Relaxed point defects in Ru5Si3 (Pbam)

Each is one defect in a periodic cell, named by the atoms that it adds and removes. Nearby atoms may have rearranged, and its site needn't be the most stable one. Unless it was free, the lattice is the bulk crystal's, which may come from another functional.

One interstitial H atom (HRu40Si24), relaxed in r2SCAN with the lattice free:
65
Lattice="-5.2651 -0.004 -8.0258 5.2661 0.0056 -8.0265 5.2564 -9.7793 0.0006" pbc="T T T"
Si 4.582 -8.434 -14.068
Ru 4.364 -5.965 -14.095
Ru 0.864 -3.801 -14.064
Si 0.686 -1.33 -14.062
Si 2.697 -9.745 -12.051
Ru 5.26 -9.743 -12.053
Si -0.001 -4.876 -12.05
Ru 2.583 -4.869 -12.053
Ru 3.471 -7.534 -12.049
Ru 6.105 -7.059 -12.048
Si 5.001 -4.976 -12.049
Ru -0.823 -2.645 -12.047
Ru 1.804 -2.194 -12.05
Ru 7.01 -8.708 -10.058
Ru 1.777 -8.71 -10.047
Si 4.587 -8.436 -10.028
Si 1.928 -6.231 -10.037
Si 7.267 -6.244 -10.042
Ru 4.351 -5.975 -10.001
Ru 0.866 -3.808 -10.039
Si -1.945 -3.534 -10.021
Si 3.277 -3.524 -10.044
Si 0.691 -1.329 -10.04
Ru -1.725 -1.058 -10.027
Ru 3.493 -1.048 -10.042
Ru 8.726 -7.577 -8.069
Ru 4.449 -2.681 -8.074
Ru -3.456 -2.241 -8.07
Ru 3.459 -7.585 -8.001
Ru 0.832 -7.122 -8.023
Ru 6.098 -7.117 -8.048
Si 0.043 -4.887 -8.025
Ru 2.626 -4.902 -8.03
Si 5.312 -4.881 -8.048
Ru -0.815 -2.686 -8.01
Ru 1.81 -2.231 -8.019
Si -2.656 -0.009 -8.035
Ru 0.022 -0.011 -8.023
Si 2.614 -0.002 -8.036
Si 3.35 -3.55 -6.06
Ru 1.743 -8.716 -6.014
Ru 7.045 -8.708 -6.025
Si 4.621 -8.431 -6.02
Si 2.001 -6.253 -6.028
Si 7.205 -6.23 -6.039
Ru 4.423 -5.952 -6.041
Ru 0.894 -3.841 -5.991
Si -1.986 -3.531 -6.031
Si 0.661 -1.359 -6.025
Ru -1.768 -1.062 -6.036
Ru 3.527 -1.071 -6.044
H 1.299 -3.872 -4.175
Si 2.654 -9.77 -4.026
Ru 5.256 -9.766 -4.025
Ru 3.468 -7.543 -4.024
Ru 6.096 -7.101 -4.026
Ru 2.728 -4.889 -4.022
Ru -0.839 -2.673 -4.02
Ru 1.815 -2.137 -3.996
Ru 0.88 -3.877 -2.063
Si 4.622 -8.427 -2.025
Ru 4.421 -5.953 -2.008
Si 0.64 -1.373 -2.013
Ru 2.63 -4.9 -0.013
Ru 0.015 -0.012 -0.017
